Relaxed surfaces of VTiO3 (R-3)

Miller indices refer to the conventional cell with roughly a = 5.0 Å, c = 14.1 Å. A slab's termination, or an adsorbate's site, needn't be the most stable one. Unless it was free, the lattice is the bulk crystal's, which may come from another functional.

A (01-12) slab with N added as an adsorbate (NO24Ti8V8, net moment 3 μB), relaxed in RPBE with the first 20 atoms held:
41
Lattice="5.1034 0 0 0 11.134 0 0 0 20.8504" pbc="T T F"
O 4.299 2.683 6.136
O 4.299 8.25 6.136
O 3.448 5.514 6.232
O 3.448 11.081 6.232
Ti 4.944 0.96 6.701
V 2.721 3.695 6.731
Ti 4.944 6.527 6.701
V 2.721 9.262 6.731
O 1.577 2.039 7.222
O 0.998 4.911 7.161
O 1.577 7.606 7.222
O 0.998 10.478 7.161
V 5.092 3.255 7.938
V 5.092 8.822 7.938
Ti 2.489 0.48 7.956
Ti 2.489 6.047 7.956
O 4.271 1.355 8.466
O 4.271 6.922 8.466
O 3.329 4.182 8.554
O 3.329 9.749 8.554
O 1.741 0.444 9.708
O 1.79 6.061 9.799
O 0.845 3.314 9.88
O 0.83 8.905 9.906
V 0.045 1.398 10.362
Ti 2.657 4.166 10.402
V 0.018 7.008 10.408
Ti 2.615 9.85 10.379
O 3.535 8.245 11.122
O 3.568 2.611 11.159
O 4.14 5.318 11.164
O 4.093 10.926 11.169
V 2.425 6.549 11.612
Ti 0.206 3.682 11.669
Ti 0.177 9.278 11.679
O 0.919 1.963 12.134
O 1.677 4.739 12.097
O 1.674 10.334 12.089
V 2.6 1.023 12.224
O 0.843 7.574 12.2
N 3.126 1.134 13.689
